Relaxed crystal structures

TeSeO4 (Ima2), relaxed in PBE:
{"group": "Ima2", "cell": {"a": 6.859, "b": 12.989, "c": 4.541}, "sites": [["Te", "4b", 0.25, 0.1416, 0], ["Se", "4b", 0.25, 0.6238, 0.2614], ["O", "4b", 0.25, 0.0061, 0.6964], ["O", "4b", 0.25, 0.2016, 0.614], ["O", "8c", 0.0633, 0.6405, 0.5185]]}

SrSeO4 (I41/a), relaxed in PBE:
{"group": "I4_1/a", "origin": 2, "cell": {"a": 5.292, "c": 12.43}, "sites": [["Sr", "4b", 0, 0.25, 0.625], ["Se", "4a", 0, 0.25, 0.125], ["O", "16f", 0.1157, 0.0126, 0.1984]]}

Si(SeO3)2 (P21/c), relaxed in PBE:
{"group": "P2_1/c", "cell": {"a": 4.649, "b": 7.972, "c": 6.892, "beta": 115.35}, "sites": [["Si", "2a", 0, 0, 0], ["Se", "4e", 0.6449, 0.1483, 0.3034], ["O", "4e", 0.9224, 0.0699, 0.2267], ["O", "4e", 0.2975, 0.1599, 0.0655], ["O", "4e", 0.7108, 0.3653, 0.3067]]}

BaSeO3 (P21/c), relaxed in PBE:
{"group": "P2_1/n", "cell": {"a": 7.215, "b": 7.52, "c": 7.364, "beta": 105.07}, "sites": [["Ba", "4e", 0.2783, 0.1366, 0.1186], ["Se", "4e", 0.2525, 0.1615, 0.5915], ["O", "4e", 0.2228, -0.0142, 0.4387], ["O", "4e", 0.3853, 0.3049, 0.4881], ["O", "4e", 0.4115, 0.0882, 0.7937]]}
